Relaxed structures from a DFT study of Sn substituting for Al at the Σ5 (310)[001] symmetric tilt grain boundary in θ-CuAl2

They can include metastable forms and reference structures, such as a clean host or a free molecule. Learned potentials proposed many of the starting structures, and made any amorphous part.

A slab (Al111Cu56Sn), relaxed in r2SCAN with the first 28 atoms held:
168
Lattice="9.5995 0 0 -2.3999 9.4891 0 0 0 38.23" pbc="T T F"
Cu -1.171 4.779 16.171
Cu 1.175 4.779 16.171
Cu 3.628 4.779 16.171
Cu 5.974 4.779 16.171
Al 2.402 2.585 16.505
Al 7.201 2.585 16.505
Al 0.002 8.845 16.641
Al 4.801 8.845 16.641
Al 0.002 6.408 18.136
Al 4.801 6.408 18.136
Cu 1.198 1.093 18.152
Cu 3.605 1.093 18.152
Cu 5.998 1.093 18.152
Cu 8.405 1.093 18.152
Al 0.002 3.423 18.158
Al 4.801 3.423 18.158
Al 2.402 5.254 18.166
Al 7.201 5.254 18.166
Al 2.402 8.339 18.163
Al 7.201 8.339 18.163
Al 0.002 8.835 19.67
Al 4.801 8.835 19.67
Al 2.402 2.576 19.808
Al 7.201 2.576 19.808
Cu -1.171 4.767 20.154
Cu 1.176 4.767 20.154
Cu 3.628 4.767 20.154
Cu 5.975 4.767 20.154
Al 2.413 0.141 6.519
Al 7.213 0.142 6.517
Al 0.009 6.917 6.592
Al 4.81 6.917 6.59
Cu -1.176 4.748 6.793
Cu 1.203 4.75 6.791
Cu 3.623 4.749 6.793
Cu 6.003 4.75 6.79
Al 2.414 8.764 7.14
Al 7.214 8.763 7.141
Al 0.013 2.617 7.185
Al 4.813 2.618 7.185
Al 2.411 3.214 8.349
Al 7.211 3.214 8.349
Al 2.415 6.343 8.287
Al 7.214 6.342 8.287
Cu 1.216 0.979 8.629
Cu 3.606 0.979 8.628
Cu 6.016 0.979 8.629
Cu 8.405 0.979 8.628
Al 0.018 5.064 9.023
Al 4.818 5.064 9.023
Al 0.013 8.249 8.978
Al 4.812 8.247 8.976
Al 0.005 2.603 10.168
Al 4.805 2.603 10.168
Al 2.412 8.931 10.277
Al 7.212 8.931 10.277
Cu -1.188 6.697 10.547
Cu 1.218 6.698 10.547
Cu 3.611 6.697 10.547
Cu 6.018 6.698 10.547
Al 2.413 4.45 10.759
Al 7.212 4.451 10.76
Al 2.407 1.225 10.88
Al 7.207 1.225 10.881
Al 0.009 5.127 12.143
Al 4.808 5.127 12.142
Al 0.009 8.324 12.115
Al 4.809 8.323 12.115
Cu 1.207 2.885 12.4
Cu 3.603 2.885 12.405
Cu 6.006 2.885 12.4
Cu 8.403 2.886 12.405
Al 0.005 0.638 12.689
Al 4.804 0.638 12.69
Al 2.413 6.974 12.778
Al 7.211 6.974 12.778
Al 2.4 4.54 13.943
Al 7.199 4.539 13.943
Al 2.403 1.35 14.066
Al 7.203 1.35 14.065
Cu -1.193 8.602 14.369
Cu 1.201 8.599 14.368
Cu 3.607 8.602 14.37
Cu 6.001 8.6 14.367
Al 0.003 6.338 14.54
Al 4.803 6.338 14.538
Al 0.004 3.156 14.628
Al 4.802 3.155 14.628
Al 0 0.77 15.908
Al 4.799 0.77 15.909
Al 2.402 6.983 15.894
Al 7.201 6.984 15.892
Al 0 0.752 20.407
Al 4.8 0.751 20.406
Al 2.403 6.973 20.436
Al 7.198 6.972 20.434
Al 0.004 3.139 21.68
Al 4.803 3.139 21.682
Al 0.001 6.32 21.788
Al 4.8 6.319 21.793
Cu -1.193 8.583 21.945
Cu 1.198 8.583 21.956
Cu 3.606 8.583 21.956
Cu 5.998 8.582 21.957
Al 2.403 1.329 22.246
Al 7.201 1.328 22.246
Al 2.402 4.527 22.382
Al 7.198 4.527 22.383
Al 0.006 0.615 23.629
Al 4.805 0.614 23.637
Al 2.411 6.953 23.56
Al 7.204 6.959 23.556
Cu 1.206 2.857 23.895
Cu 3.604 2.857 23.898
Cu 6.004 2.858 23.905
Cu 8.402 2.858 23.898
Al 0.01 5.104 24.173
Al 4.804 5.107 24.178
Al 0.005 8.311 24.211
Al 4.803 8.293 24.219
Al 7.205 1.206 25.436
Al 2.402 1.221 25.451
Al 2.407 4.426 25.523
Al 7.211 4.431 25.525
Cu -1.193 6.684 25.781
Cu 1.214 6.678 25.789
Cu 3.616 6.663 25.823
Cu 6.007 6.67 25.816
Al 0.002 2.592 26.134
Al 4.803 2.593 26.143
Al 2.418 8.91 26.059
Al 7.195 8.919 26.062
Al 0.015 5.02 27.301
Al 4.813 4.999 27.375
Al 0.006 8.261 27.369
Al 4.811 8.2 27.496
Cu 1.207 0.984 27.711
Cu 3.592 0.975 27.708
Cu 6.017 0.953 27.684
Cu 8.391 0.974 27.691
Al 2.411 3.215 27.928
Al 7.206 3.207 27.935
Al 2.423 6.329 28.039
Al 7.19 6.376 28.036
Al 2.376 8.79 29.177
Al 7.195 8.839 29.21
Al -0.003 2.533 29.295
Al 4.822 2.474 29.258
Cu 1.198 4.731 29.541
Cu -1.174 4.779 29.511
Cu 6.017 4.688 29.629
Cu 3.601 4.661 29.665
Al -0.025 7.04 29.701
Al 4.791 6.89 29.892
Al 2.365 0.722 30.022
Al 7.187 0.691 29.986
Al 7.189 6.309 31.127
Al 2.376 6.356 31.056
Al 7.549 3.244 31.281
Cu -1.237 8.488 31.422
Cu 1.162 8.466 31.406
Cu 3.58 8.463 31.379
Cu 5.98 8.453 31.399
Al 4.812 1.073 31.629
Al -0.148 1.153 31.679
Sn 2.059 3.25 31.742
Al 4.903 3.7 31.684
Al -0.03 5.304 31.845

A slab (Al111Cu56Sn), relaxed in r2SCAN with the first 28 atoms held:
168
Lattice="9.5995 0 0 -2.3999 9.4891 0 0 0 38.23" pbc="T T F"
Cu -1.171 4.779 16.171
Cu 1.175 4.779 16.171
Cu 3.628 4.779 16.171
Cu 5.974 4.779 16.171
Al 2.402 2.585 16.505
Al 7.201 2.585 16.505
Al 0.002 8.845 16.641
Al 4.801 8.845 16.641
Al 0.002 6.408 18.136
Al 4.801 6.408 18.136
Cu 1.198 1.093 18.152
Cu 3.605 1.093 18.152
Cu 5.998 1.093 18.152
Cu 8.405 1.093 18.152
Al 0.002 3.423 18.158
Al 4.801 3.423 18.158
Al 2.402 5.254 18.166
Al 7.201 5.254 18.166
Al 2.402 8.339 18.163
Al 7.201 8.339 18.163
Al 0.002 8.835 19.67
Al 4.801 8.835 19.67
Al 2.402 2.576 19.808
Al 7.201 2.576 19.808
Cu -1.171 4.767 20.154
Cu 1.176 4.767 20.154
Cu 3.628 4.767 20.154
Cu 5.975 4.767 20.154
Sn 2.407 3.058 5.189
Al 7.2 0.083 6.506
Al 2.408 0.512 6.456
Al 4.891 6.911 6.6
Al -0.006 7.07 6.588
Cu 1.202 4.834 6.742
Cu 6.021 4.736 6.802
Cu -1.162 4.794 6.789
Cu 3.633 4.787 6.765
Al 0.065 2.603 7.093
Al 4.771 2.573 7.091
Al 2.309 8.805 7.116
Al 7.303 8.804 7.114
Al 7.226 3.196 8.286
Al 2.402 6.4 8.296
Al 7.241 6.382 8.276
Al 2.412 3.262 8.42
Cu 6.008 0.979 8.588
Cu 8.414 0.984 8.571
Cu 1.215 1.004 8.685
Cu 3.606 0.999 8.687
Al 0.048 5.075 8.998
Al 4.797 5.063 9.003
Al 4.811 8.249 8.967
Al 0.014 8.277 8.995
Al -0.002 2.621 10.162
Al 4.813 2.608 10.172
Al 2.419 8.935 10.28
Al 7.204 8.924 10.265
Cu -1.189 6.674 10.549
Cu 3.614 6.706 10.546
Cu 6.025 6.685 10.527
Cu 1.214 6.698 10.567
Al 7.213 4.418 10.724
Al 7.209 1.239 10.844
Al 2.415 4.478 10.797
Al 2.409 1.22 10.913
Al 4.827 5.133 12.145
Al 0.007 8.311 12.12
Al 4.812 8.331 12.098
Al -0.007 5.117 12.156
Cu 1.205 2.884 12.405
Cu 3.604 2.895 12.408
Cu 6.011 2.882 12.401
Cu 8.401 2.873 12.402
Al 0.005 0.627 12.679
Al 4.806 0.642 12.691
Al 2.419 6.975 12.783
Al 7.208 6.97 12.779
Al 2.398 4.544 13.944
Al 7.201 4.534 13.942
Al 2.402 1.346 14.062
Al 7.206 1.352 14.071
Cu -1.194 8.598 14.369
Cu 1.203 8.6 14.37
Cu 3.607 8.606 14.366
Cu 6 8.6 14.362
Al 0.004 6.34 14.544
Al 4.802 6.341 14.541
Al 0.002 3.158 14.628
Al 4.804 3.156 14.628
Al -0.001 0.768 15.909
Al 4.8 0.771 15.909
Al 2.404 6.985 15.89
Al 7.201 6.984 15.89
Al 0.001 0.748 20.407
Al 4.8 0.751 20.409
Al 2.401 6.971 20.432
Al 7.202 6.969 20.435
Al 0.004 3.139 21.678
Al 4.804 3.141 21.679
Al 0.003 6.319 21.792
Al 4.802 6.32 21.789
Cu -1.192 8.578 21.954
Cu 1.199 8.58 21.956
Cu 3.607 8.58 21.954
Cu 6 8.579 21.958
Al 2.403 1.327 22.234
Al 7.201 1.326 22.241
Al 2.4 4.529 22.382
Al 7.199 4.53 22.384
Al 0.004 0.617 23.623
Al 4.804 0.614 23.627
Al 2.41 6.952 23.56
Al 7.21 6.952 23.566
Cu 1.205 2.855 23.891
Cu 3.602 2.855 23.889
Cu 6.005 2.855 23.897
Cu 8.4 2.858 23.893
Al 0.003 5.108 24.181
Al 4.804 5.106 24.178
Al 0.005 8.302 24.217
Al 4.803 8.3 24.217
Al 2.403 1.223 25.446
Al 7.208 1.218 25.443
Al 2.405 4.431 25.512
Al 7.206 4.431 25.527
Cu -1.189 6.683 25.816
Cu 1.208 6.678 25.808
Cu 3.609 6.674 25.805
Cu 6.007 6.679 25.805
Al 0.002 2.594 26.129
Al 4.804 2.603 26.131
Al 2.404 8.916 26.056
Al 7.204 8.922 26.058
Al 0.002 5.014 27.33
Al 4.812 5.025 27.34
Al 0.019 8.228 27.462
Al 4.798 8.217 27.462
Cu 1.21 0.974 27.693
Cu 3.6 0.978 27.683
Cu 6.013 0.974 27.68
Cu 8.394 0.975 27.685
Al 2.4 3.222 27.906
Al 7.203 3.222 27.922
Al 7.196 6.345 28.041
Al 2.415 6.357 28.046
Al 0.001 2.528 29.243
Al 2.414 8.81 29.182
Al 7.193 8.813 29.167
Al 4.802 2.504 29.25
Cu 1.211 4.736 29.542
Cu -1.186 4.744 29.591
Cu 3.595 4.712 29.556
Cu 5.989 4.723 29.597
Al 2.421 0.669 29.948
Al 4.765 6.934 29.87
Al 0.04 6.962 29.869
Al 7.187 0.677 29.982
Al 7.212 6.42 30.971
Al 7.211 3.167 31.193
Al 2.393 6.218 31.178
Cu 3.579 8.446 31.402
Cu 1.219 8.499 31.407
Cu 5.998 8.505 31.384
Cu -1.205 8.566 31.388
Al -0.099 1.2 31.626
Al 4.881 1.155 31.631
Al 4.584 3.819 31.637
Al 0.232 3.861 31.634
